Crystal record: Ba2La2O2S3 (C2/m)

This crystal was derived from Sr2Bi2O2S3 (C2/m; itself a constructed crystal) by replacing Bi by La, then replacing Sr by Ba.

Method
Our DFT code relaxed the cell in r2SCAN, with our DFT code's soft PAW datasets, plane waves to 500 eV, Gaussian smearing of 0.02 eV. That geometry also served for the hybrid HSE06 (our DFT code). A copy was also relaxed with PBEsol (our DFT code).

Computing times, on virtual CPUs of a shared AMD EPYC server
Method | k-points | One run
r2SCAN (our DFT code) | 6×6×6 | 97 s on 1 CPU
PBEsol (our DFT code) | 6×6×6 | 78 s on 1 CPU
r2SCAN+D3(BJ)-ATM (our DFT code) | 6×6×6 | 74 s on 1 CPU
MGGAC (VASP) | 6×6×6 | not given
HISS (our DFT code) | 3×3×3 | 61 s on 1 CPU
HSE06 (our DFT code) | 3×3×3 | 56 s on 1 CPU
One run is the wall time to compute the 9-atom cell from scratch, at fixed geometry with those k-points, plus any analysis of its bands, orbitals and charges, which differs between methods.

The formation energy's elemental references include the S8 molecule.

Structure
The crystal is monoclinic (C2/m). Its primitive cell in JSON:
{"lattice_angstrom": [[0.0, -4.2268, 0.0], [-6.9234, 2.1134, -0.0541], [-1.2625, 2.1134, -8.0489]], "species": ["O", "O", "S", "S", "S", "Ba", "Ba", "La", "La"], "fractional": [[0.6878, 0.0334, 0.3422], [0.3122, 0.9666, 0.6578], [0.0, 0.0, 0.0], [0.6382, 0.5138, 0.7627], [0.3618, 0.4862, 0.2373], [0.9046, 0.1979, 0.6112], [0.0954, 0.8021, 0.3888], [0.684, 0.247, 0.121], [0.316, 0.753, 0.879]]}

Stability
At 0 K, r2SCAN finds no imaginary vibration at the zone centre.

Properties
Property | Method and value
Band gap (eV) | r2SCAN gives 2.65, HSE06 gives 3.23, PBEsol gives 2.14
Formation energy (eV/atom) | r2SCAN gives −2.859, PBEsol gives −2.592
Volume per atom (Å³) | r2SCAN gives 26.14, PBEsol gives 25.13
Mean static permittivity | r2SCAN gives 15.3, PBEsol gives 16.1
Bulk modulus (GPa) | PBEsol gives 43

In r2SCAN the gap is direct; the valence edge is mainly S p and O p; the conduction edge is mainly La d.